Relaxed structures from a DFT study of interstitial C at the asymmetric 53° grain boundary (12 -10 -2 3)/(-4 -6 10 13) in hcp Ru

They can include metastable forms and reference structures, such as a clean host or a free molecule. Learned potentials proposed many of the starting structures, and made any amorphous part.

The boundary with its guest (C2Ru286), relaxed in r2SCAN:
288
Lattice="11.129 0 -0.0032 1.6223 11.665 -0.0055 -3.8187 5.9966 30.2991" pbc="T T T"
Ru 1.312 0.133 0.132
Ru 9.809 6.749 0.092
Ru 8.191 1.973 0.282
Ru 1.294 7.015 0.344
Ru 10.816 2.247 0.498
Ru 8.168 8.86 0.527
Ru 6.549 4.089 0.675
Ru 10.774 9.109 0.76
Ru 9.168 4.347 0.93
Ru 6.517 10.975 0.925
Ru 4.905 6.186 1.138
Ru 9.118 11.202 1.182
Ru 3.293 1.422 1.299
Ru 7.53 6.457 1.376
Ru 5.869 1.676 1.561
Ru 3.255 8.318 1.58
Ru 1.664 3.544 1.74
Ru 5.873 8.569 1.791
Ru 4.288 3.763 1.981
Ru 1.61 10.383 1.951
Ru 11.144 5.672 2.177
Ru 9.442 0.829 2.272
Ru 4.229 10.683 2.251
Ru 2.619 5.907 2.447
Ru 1.053 1.104 2.577
Ru 9.498 7.744 2.644
Ru 7.808 2.979 2.762
Ru 0.969 8.01 2.868
Ru 10.463 3.331 3.007
Ru 7.836 9.842 3.041
Ru 6.249 5.05 3.217
Ru 10.453 10.086 3.29
Ru 8.869 5.295 3.425
Ru 6.185 11.968 3.456
Ru 4.576 7.184 3.632
Ru 8.735 12.198 3.606
C 10.577 1.473 3.777
Ru 2.988 2.371 3.822
Ru 7.162 7.488 3.823
Ru 5.584 2.625 4.09
Ru 2.89 9.272 4.12
Ru 1.357 4.529 4.3
Ru 5.536 9.538 4.326
Ru 4.003 4.78 4.416
Ru 1.309 11.292 4.494
Ru 10.885 6.631 4.727
Ru 8.949 1.82 4.759
Ru 3.899 11.627 4.772
Ru 2.304 6.866 4.969
Ru 0.72 2.151 5.146
Ru 9.136 8.769 5.111
Ru 7.552 3.901 5.366
Ru 7.442 10.866 5.532
Ru 10.178 4.26 5.624
Ru 0.591 8.973 5.581
Ru 5.939 6.078 5.659
Ru 8.511 6.364 5.651
Ru 9.976 11.13 5.713
Ru 4.275 1.253 5.964
Ru 4.244 8.103 6.064
Ru 2.872 3.352 6.185
Ru 6.928 8.519 6.535
Ru 5.405 3.549 6.684
Ru 3.783 5.569 6.847
Ru 5 10.408 6.808
Ru 2.106 12.033 6.802
Ru 1.239 5.264 6.919
Ru 8.449 13.014 6.88
Ru 9.368 1.833 7.092
Ru 2.433 9.604 7.305
Ru 10.147 6.354 7.451
Ru 7.522 5.956 7.78
Ru 11.231 10.802 7.785
Ru 1.595 2.41 7.903
Ru 8.554 10.505 7.894
Ru 5.296 7.216 8.128
Ru -0.636 3.834 8.183
Ru 7.825 3.508 8.317
Ru 2.604 7.143 8.266
Ru 6.33 11.874 8.377
Ru 0.327 8.342 8.472
Ru 3.686 11.634 8.666
Ru 8.805 8.065 8.796
Ru 5.522 4.762 8.88
Ru 2.91 4.485 9.011
Ru 6.568 9.356 9.128
Ru 1.309 12.812 9.104
Ru 9.83 12.567 9.181
Ru 3.971 9.081 9.432
Ru 5.932 2.211 9.522
Ru 0.712 5.775 9.47
Ru 9.223 5.481 9.719
Ru 3.291 1.976 9.85
Ru 1.717 10.318 9.852
Ru 10.213 10.036 10.04
Ru 6.91 6.766 10.117
Ru 1.001 3.22 10.261
Ru 4.249 6.519 10.337
Ru 7.895 11.297 10.413
Ru 9.489 2.948 10.487
Ru 1.975 7.791 10.674
Ru 5.302 11.065 10.697
Ru 7.221 4.203 10.871
Ru 10.487 7.517 10.884
Ru 4.622 3.932 11.118
Ru 2.981 12.327 11.122
Ru 8.212 8.779 11.252
Ru 0.36 12.039 11.346
Ru 2.323 5.201 11.506
Ru 5.594 8.526 11.533
Ru 9.179 13.318 11.641
Ru -0.295 4.952 11.769
Ru 3.335 9.772 11.898
Ru 6.577 13.065 11.927
Ru 8.554 6.215 12.143
Ru 0.686 9.514 12.158
Ru 2.662 2.66 12.326
Ru 5.932 5.951 12.381
Ru 9.52 10.767 12.533
Ru 1.655 14.069 12.574
Ru 3.631 7.227 12.757
Ru 6.923 10.516 12.762
Ru 8.879 3.656 12.945
Ru 1.011 6.963 12.99
Ru 6.255 3.408 13.19
Ru 4.632 11.779 13.157
Ru 9.851 8.227 13.359
Ru 1.999 11.511 13.406
Ru 3.964 4.669 13.587
Ru 7.232 7.97 13.604
Ru 1.361 4.403 13.821
Ru -0.31 12.782 13.786
Ru 4.95 9.23 13.991
Ru 8.222 12.527 14.005
Ru -0.935 5.67 14.212
Ru 2.327 8.97 14.236
Ru 7.579 5.412 14.45
Ru 5.93 13.785 14.392
Ru 0.037 10.228 14.613
Ru 3.302 13.525 14.653
Ru 5.275 6.674 14.829
Ru 8.551 9.971 14.857
Ru -0.606 3.123 15.029
Ru 2.656 6.417 15.069
Ru 6.268 11.232 15.232
Ru 9.53 14.526 15.272
Ru 0.372 7.678 15.443
Ru 3.649 10.975 15.472
Ru 5.622 4.124 15.648
Ru 8.887 7.421 15.688
Ru 2.994 3.864 15.909
Ru 1.345 12.237 15.851
Ru 6.597 8.678 16.065
Ru 9.859 11.979 16.089
Ru 0.702 5.121 16.296
Ru 3.974 8.419 16.309
Ru 9.233 4.867 16.514
Ru 7.562 13.246 16.479
Ru 1.692 9.679 16.696
Ru 4.96 12.98 16.713
Ru 6.925 6.137 16.894
Ru -0.928 9.421 16.941
Ru 4.292 5.87 17.143
Ru 2.669 14.241 17.11
Ru 7.913 10.685 17.311
Ru 0.044 13.993 17.356
Ru 2.001 7.133 17.538
Ru 5.293 10.422 17.543
Ru 7.269 3.58 17.726
Ru -0.597 6.882 17.768
Ru 2.992 11.697 17.92
Ru 6.262 14.989 17.975
Ru 8.237 8.134 18.143
Ru 0.37 11.433 18.157
Ru 2.347 4.583 18.374
Ru 5.589 7.877 18.402
Ru 9.219 12.696 18.532
Ru -0.256 4.331 18.659
Ru 3.33 9.123 18.768
Ru 6.601 12.447 18.794
Ru 8.564 5.61 18.955
Ru 0.711 8.869 19.048
Ru 5.943 5.321 19.178
Ru 4.302 13.717 19.183
Ru -1.563 10.132 19.416
Ru 1.702 13.446 19.43
Ru 3.622 6.584 19.604
Ru 6.949 9.858 19.626
Ru -0.566 14.7 19.813
Ru 1.029 6.352 19.888
Ru 4.675 11.13 19.963
Ru 7.923 14.429 20.04
Ru 2.014 10.883 20.183
Ru -1.289 7.613 20.26
Ru 7.207 7.331 20.448
Ru 5.633 15.673 20.45
Ru -0.3 12.168 20.581
Ru 8.211 11.874 20.831
Ru 2.991 15.437 20.778
Ru 4.952 8.567 20.869
Ru -0.906 5.081 21.119
Ru 7.615 4.837 21.197
Ru 2.356 8.292 21.173
Ru 6.014 13.164 21.29
Ru 3.402 12.886 21.421
Ru 0.119 9.584 21.505
Ru 5.237 6.014 21.634
Ru 8.597 9.306 21.829
Ru 2.593 5.775 21.924
Ru 6.319 10.506 22.034
Ru 1.099 14.141 21.984
Ru 9.56 13.815 22.118
Ru 3.628 10.433 22.173
Ru 0.37 7.144 22.407
Ru 7.328 15.239 22.398
Ru -2.308 6.847 22.515
Ru 1.402 11.692 22.52
Ru -1.223 11.295 22.85
Ru 6.491 8.044 22.995
Ru -0.445 15.816 23.209
Ru 0.475 4.634 23.421
Ru 7.685 12.385 23.382
Ru 6.818 5.616 23.498
Ru 3.923 7.24 23.493
Ru 5.14 12.08 23.453
Ru 3.518 14.1 23.616
Ru 1.996 9.129 23.766
Ru 6.052 14.296 24.115
Ru 4.68 9.545 24.237
Ru 4.649 16.396 24.337
Ru -1.052 6.519 24.588
Ru 0.413 11.284 24.65
Ru 2.985 11.571 24.642
Ru 8.332 8.675 24.719
Ru -1.255 13.389 24.676
Ru 1.481 6.782 24.768
Ru 1.371 13.748 24.934
Ru -0.212 8.88 25.19
Ru 8.204 15.497 25.154
Ru 6.62 10.782 25.332
Ru 5.025 6.022 25.528
Ru -0.025 15.829 25.541
Ru -1.962 11.017 25.573
Ru 7.615 6.357 25.807
Ru 4.921 12.868 25.884
Ru 3.388 8.11 25.974
Ru 7.567 13.12 26
Ru 6.034 8.377 26.181
Ru 3.34 15.024 26.211
Ru 1.762 10.161 26.477
Ru 5.936 15.278 26.478
C -1.645 16.188 26.513
Ru 0.189 5.451 26.695
Ru 4.348 10.465 26.669
Ru 2.739 5.681 26.845
Ru 0.055 12.354 26.875
Ru -1.529 7.563 27.011
Ru 2.674 12.599 27.084
Ru 1.088 7.806 27.259
Ru -1.54 14.318 27.294
Ru 7.955 9.639 27.433
Ru 1.116 14.67 27.538
Ru -0.574 9.905 27.657
Ru 7.87 16.545 27.723
Ru 6.305 11.742 27.854
Ru 4.695 6.965 28.05
Ru -0.518 16.819 28.029
Ru -2.22 11.977 28.124
Ru 7.313 7.265 28.35
Ru 4.636 13.885 28.319
Ru 3.051 9.08 28.509
Ru 7.26 14.104 28.561
Ru 5.669 9.33 28.72
Ru 3.055 15.973 28.74
Ru 1.394 11.192 28.924
Ru 5.631 16.227 29.001
Ru -0.195 6.446 29.119
Ru 4.019 11.463 29.163
Ru 2.406 6.673 29.375
Ru -0.244 13.302 29.37
Ru -1.85 8.539 29.541
Ru 2.374 13.56 29.625
Ru 0.755 8.789 29.774
Ru -1.893 15.401 29.803
Ru 7.629 10.634 29.956
Ru 0.732 15.676 30.019
Ru -0.885 10.9 30.209
Ru 7.611 17.515 30.169

The boundary with its guests taken out again (Ru286), relaxed in r2SCAN:
286
Lattice="11.129 0 -0.0047 1.6223 11.665 0.0042 -3.8403 5.9962 30.2308" pbc="T T T"
Ru 1.307 0.129 0.119
Ru 9.812 6.754 0.093
Ru 8.185 1.976 0.27
Ru 1.295 7.015 0.345
Ru 10.804 2.24 0.524
Ru 8.175 8.871 0.522
Ru 6.546 4.09 0.677
Ru 10.783 9.12 0.755
Ru 9.16 4.345 0.916
Ru 6.522 10.978 0.922
Ru 4.903 6.186 1.131
Ru 9.146 11.231 1.185
Ru 3.267 1.408 1.306
Ru 7.527 6.457 1.371
Ru 5.877 1.679 1.562
Ru 3.246 8.321 1.577
Ru 1.656 3.531 1.736
Ru 5.87 8.577 1.781
Ru 4.285 3.76 1.978
Ru 1.611 10.412 1.966
Ru 11.129 5.642 2.172
Ru 4.231 10.676 2.242
Ru 9.502 0.843 2.346
Ru 2.616 5.906 2.442
Ru 0.99 1.12 2.601
Ru 9.501 7.748 2.632
Ru 7.839 2.966 2.773
Ru 0.97 8.011 2.866
Ru 10.483 3.248 3.005
Ru 7.842 9.856 3.036
Ru 6.256 5.044 3.209
Ru 10.463 10.109 3.282
Ru 8.875 5.293 3.422
Ru 6.19 11.966 3.447
Ru 4.576 7.189 3.624
Ru 8.774 12.226 3.618
Ru 2.956 2.362 3.801
Ru 7.171 7.489 3.814
Ru 5.579 2.622 4.082
Ru 2.889 9.28 4.11
Ru 1.34 4.501 4.271
Ru 5.531 9.539 4.314
Ru 3.994 4.778 4.399
Ru 1.263 11.389 4.396
Ru 9.129 1.865 4.675
Ru 10.877 6.621 4.707
Ru 3.855 11.647 4.749
Ru 0.642 2.119 5.013
Ru 2.294 6.863 4.952
Ru 9.145 8.779 5.104
Ru 7.555 3.874 5.356
Ru 0.603 9.007 5.53
Ru 7.453 10.863 5.505
Ru 10.186 4.209 5.577
Ru 5.935 6.059 5.645
Ru 8.507 6.362 5.639
Ru 10.011 11.173 5.667
Ru 4.247 1.24 5.935
Ru 4.246 8.1 6.041
Ru 2.837 3.343 6.155
Ru 6.932 8.517 6.511
Ru 5.384 3.53 6.669
Ru 2.06 12.064 6.731
Ru 3.77 5.563 6.827
Ru 5.008 10.402 6.785
Ru 8.447 13.013 6.824
Ru 1.221 5.274 6.882
Ru 9.36 1.862 7.028
Ru 2.443 9.625 7.248
Ru 10.133 6.357 7.426
Ru 7.51 5.968 7.762
Ru 11.222 10.81 7.755
Ru 1.573 2.419 7.86
Ru 8.554 10.514 7.853
Ru 5.286 7.223 8.101
Ru -0.65 3.844 8.164
Ru 2.589 7.158 8.223
Ru 7.807 3.516 8.275
Ru 6.327 11.89 8.341
Ru 0.312 8.358 8.428
Ru 3.667 11.648 8.601
Ru 5.508 4.773 8.848
Ru 8.797 8.078 8.768
Ru 2.897 4.5 8.988
Ru 6.56 9.37 9.089
Ru 9.816 12.58 9.138
Ru 1.288 12.826 9.062
Ru 0.702 5.788 9.434
Ru 3.962 9.095 9.39
Ru 5.92 2.224 9.484
Ru 9.211 5.491 9.692
Ru 3.273 1.99 9.805
Ru 1.709 10.331 9.809
Ru 10.205 10.047 10.005
Ru 6.899 6.779 10.09
Ru 0.986 3.232 10.224
Ru 4.235 6.531 10.304
Ru 7.885 11.309 10.374
Ru 9.476 2.959 10.451
Ru 1.963 7.805 10.634
Ru 5.288 11.079 10.653
Ru 7.207 4.214 10.841
Ru 10.475 7.529 10.849
Ru 4.608 3.943 11.082
Ru 2.966 12.34 11.075
Ru 8.201 8.793 11.219
Ru 0.347 12.051 11.306
Ru 2.31 5.215 11.473
Ru 5.581 8.54 11.496
Ru 9.168 13.329 11.603
Ru -0.307 4.965 11.735
Ru 3.323 9.785 11.858
Ru 6.563 13.078 11.888
Ru 8.542 6.228 12.111
Ru 0.675 9.527 12.12
Ru 2.65 2.67 12.286
Ru 5.918 5.963 12.347
Ru 9.509 10.779 12.496
Ru 1.644 14.08 12.536
Ru 3.619 7.241 12.721
Ru 6.909 10.53 12.723
Ru 8.867 3.668 12.91
Ru 0.999 6.977 12.955
Ru 4.618 11.791 13.116
Ru 6.243 3.42 13.154
Ru 9.84 8.24 13.324
Ru 1.986 11.525 13.365
Ru 3.951 4.681 13.552
Ru 7.219 7.983 13.569
Ru -0.322 12.795 13.748
Ru 1.35 4.414 13.786
Ru 4.937 9.243 13.954
Ru 8.209 12.54 13.967
Ru -0.947 5.682 14.178
Ru 2.315 8.984 14.197
Ru 7.566 5.424 14.415
Ru 5.916 13.797 14.354
Ru 0.025 10.241 14.575
Ru 3.289 13.537 14.614
Ru 5.262 6.686 14.794
Ru 8.538 9.982 14.82
Ru -0.619 3.135 14.991
Ru 2.643 6.43 15.033
Ru 6.255 11.244 15.194
Ru 9.517 14.538 15.235
Ru 0.36 7.691 15.407
Ru 3.636 10.988 15.433
Ru 5.609 4.137 15.613
Ru 8.873 7.433 15.652
Ru 1.332 12.25 15.811
Ru 2.982 3.877 15.873
Ru 6.583 8.69 16.029
Ru 9.845 11.991 16.049
Ru 0.69 5.134 16.26
Ru 3.961 8.431 16.273
Ru 7.548 13.259 16.44
Ru 9.221 4.879 16.479
Ru 1.679 9.691 16.658
Ru 4.948 12.993 16.675
Ru 6.912 6.149 16.862
Ru -0.942 9.434 16.903
Ru 4.28 5.882 17.11
Ru 2.655 14.254 17.073
Ru 7.899 10.697 17.272
Ru 0.031 14.006 17.317
Ru 1.989 7.143 17.504
Ru 5.279 10.433 17.505
Ru 7.255 3.594 17.691
Ru -0.61 6.895 17.73
Ru 2.98 11.71 17.88
Ru 6.249 15.004 17.94
Ru 8.223 8.147 18.107
Ru 0.356 11.445 18.116
Ru 2.336 4.596 18.338
Ru 5.575 7.889 18.369
Ru 9.205 12.709 18.491
Ru -0.27 4.345 18.624
Ru 3.317 9.133 18.73
Ru 6.588 12.459 18.753
Ru 8.551 5.623 18.921
Ru 0.697 8.881 19.008
Ru 4.29 13.731 19.145
Ru 5.932 5.334 19.152
Ru -1.577 10.145 19.378
Ru 1.691 13.46 19.386
Ru 3.61 6.595 19.574
Ru 6.936 9.869 19.592
Ru -0.578 14.714 19.776
Ru 1.013 6.365 19.852
Ru 4.663 11.143 19.923
Ru 7.912 14.442 20.003
Ru 1.999 10.895 20.136
Ru -1.307 7.627 20.222
Ru 7.189 7.343 20.418
Ru 5.625 15.684 20.421
Ru -0.313 12.183 20.534
Ru 2.978 15.45 20.743
Ru 4.936 8.578 20.836
Ru 8.196 11.886 20.792
Ru -0.918 5.093 21.089
Ru 2.338 8.304 21.137
Ru 7.61 4.848 21.165
Ru 6.002 13.174 21.239
Ru 3.39 12.901 21.378
Ru 0.101 9.596 21.459
Ru 5.231 6.026 21.625
Ru 8.586 9.315 21.799
Ru 2.571 5.784 21.885
Ru 6.309 10.515 22.004
Ru 1.091 14.158 21.951
Ru 3.612 10.451 22.126
Ru 9.548 13.83 22.062
Ru 0.344 7.16 22.374
Ru 7.325 15.255 22.367
Ru -2.324 6.863 22.472
Ru 1.388 11.706 22.464
Ru -1.235 11.317 22.801
Ru 6.455 8.049 22.979
Ru -0.462 15.812 23.199
Ru 7.677 12.399 23.344
Ru 0.452 4.661 23.403
Ru 3.89 7.272 23.442
Ru 5.128 12.11 23.4
Ru 6.838 5.61 23.495
Ru 3.515 14.144 23.557
Ru 1.966 9.157 23.716
Ru 6.061 14.33 24.072
Ru 4.652 9.574 24.186
Ru 4.651 16.434 24.291
Ru -1.113 6.501 24.56
Ru 0.391 11.312 24.587
Ru 2.963 11.615 24.582
Ru -1.288 13.465 24.65
Ru 1.445 6.811 24.721
Ru 8.296 8.666 24.697
Ru 1.343 13.8 24.871
Ru -0.247 8.894 25.122
Ru 8.256 15.554 25.214
Ru 6.604 10.811 25.275
Ru 5.043 6.026 25.478
Ru -1.978 11.053 25.519
Ru -0.231 15.808 25.552
Ru 7.635 6.284 25.83
Ru 4.904 12.896 25.827
Ru 3.367 8.135 25.912
Ru 7.558 13.173 25.956
Ru 6.009 8.394 26.116
Ru 3.319 15.051 26.145
Ru 1.728 10.184 26.413
Ru 5.942 15.312 26.425
Ru 0.124 5.447 26.609
Ru 4.322 10.484 26.603
Ru 2.708 5.707 26.78
Ru 0.023 12.381 26.804
Ru -1.565 7.565 26.945
Ru 2.642 12.63 27.017
Ru 1.056 7.818 27.19
Ru -1.585 14.426 27.222
Ru 7.928 9.662 27.36
Ru 1.059 14.708 27.453
Ru -0.603 9.926 27.595
Ru 7.908 16.553 27.626
Ru 6.282 11.768 27.785
Ru -0.603 16.831 27.881
Ru 4.668 6.997 27.985
Ru -2.231 12.032 28.055
Ru 4.613 13.913 28.249
Ru 7.287 7.262 28.261
Ru 3.028 9.096 28.446
Ru 7.242 14.143 28.49
Ru 5.652 9.353 28.65
Ru 3.021 15.995 28.665
Ru 1.371 11.217 28.855
Ru 5.631 16.266 28.921
Ru -0.248 6.443 29.042
Ru 3.996 11.487 29.095
Ru 2.376 6.696 29.304
Ru -0.262 13.329 29.311
Ru -1.884 8.553 29.472
Ru 2.352 13.584 29.55
Ru 0.723 8.803 29.704
Ru -1.906 15.433 29.703
Ru 7.603 10.658 29.882
Ru 0.713 15.697 29.957
Ru -0.914 10.919 30.134
Ru 7.591 17.544 30.108
